Relaxed structures: BaPb2I6

In BaPb2I6, every Pb atom was replaced by Ca, Ge, Sr or Sn. Each began in the structure of BaPb2I6, and the atoms and the lattice relaxed within its symmetry.

BaPb2I6 (R-3m), relaxed in optB88-vdW (SIESTA):
{"group": "R-3m", "cell": {"a": 4.789, "c": 62.355}, "sites": [["Ba", "3a", 0, 0, 0], ["I", "6c", 0, 0, 0.0834], ["I", "6c", 0, 0, 0.1917], ["I", "6c", 0, 0, 0.3012], ["Pb", "6c", 0, 0, 0.4459]]}

BaCa2I6 (R-3m), relaxed in rVV10 (our DFT code):
{"group": "R-3m", "cell": {"a": 4.659, "c": 62.238}, "sites": [["Ba", "3a", 0, 0, 0], ["Ca", "6c", 0, 0, 0.4465], ["I", "6c", 0, 0, 0.0857], ["I", "6c", 0, 0, 0.1928], ["I", "6c", 0, 0, 0.2997]]}

BaGe2I6 (R-3m), relaxed in rVV10 (our DFT code):
{"group": "R-3m", "cell": {"a": 4.51, "c": 62.199}, "sites": [["Ba", "3a", 0, 0, 0], ["Ge", "6c", 0, 0, 0.4475], ["I", "6c", 0, 0, 0.087], ["I", "6c", 0, 0, 0.1921], ["I", "6c", 0, 0, 0.2984]]}

BaSr2I6 (R-3m), relaxed in rVV10 (our DFT code):
{"group": "R-3m", "cell": {"a": 4.876, "c": 61.266}, "sites": [["Ba", "3a", 0, 0, 0], ["I", "6c", 0, 0, 0.0833], ["I", "6c", 0, 0, 0.1925], ["I", "6c", 0, 0, 0.3013], ["Sr", "6c", 0, 0, 0.4454]]}

BaSn2I6 (R-3m), relaxed in rVV10 (our DFT code):
{"group": "R-3m", "cell": {"a": 4.716, "c": 61.967}, "sites": [["Ba", "3a", 0, 0, 0], ["I", "6c", 0, 0, 0.084], ["I", "6c", 0, 0, 0.1913], ["I", "6c", 0, 0, 0.3001], ["Sn", "6c", 0, 0, 0.4463]]}

BaSn2I6 (R-3m), relaxed in optB88-vdW (SIESTA):
{"group": "R-3m", "cell": {"a": 4.734, "c": 62.466}, "sites": [["Ba", "3a", 0, 0, 0], ["I", "6c", 0, 0, 0.0842], ["I", "6c", 0, 0, 0.1917], ["I", "6c", 0, 0, 0.3007], ["Sn", "6c", 0, 0, 0.4462]]}

BaCa2I6 (R-3m), held on the lattice of BaPb2I6, relaxed in r2SCAN+rVV10 (our DFT code):
{"group": "R-3m", "cell": {"a": 4.735, "c": 62.811}, "sites": [["Ba", "3a", 0, 0, 0], ["Ca", "6c", 0, 0, 0.4464], ["I", "6c", 0, 0, 0.0868], ["I", "6c", 0, 0, 0.194], ["I", "6c", 0, 0, 0.3011]]}

BaCa2I6 (R-3m), held on the lattice of BaPb2I6, relaxed in rVV10 (our DFT code):
{"group": "R-3m", "cell": {"a": 4.774, "c": 61.807}, "sites": [["Ba", "3a", 0, 0, 0], ["Ca", "6c", 0, 0, 0.4464], ["I", "6c", 0, 0, 0.0862], ["I", "6c", 0, 0, 0.1934], ["I", "6c", 0, 0, 0.3004]]}
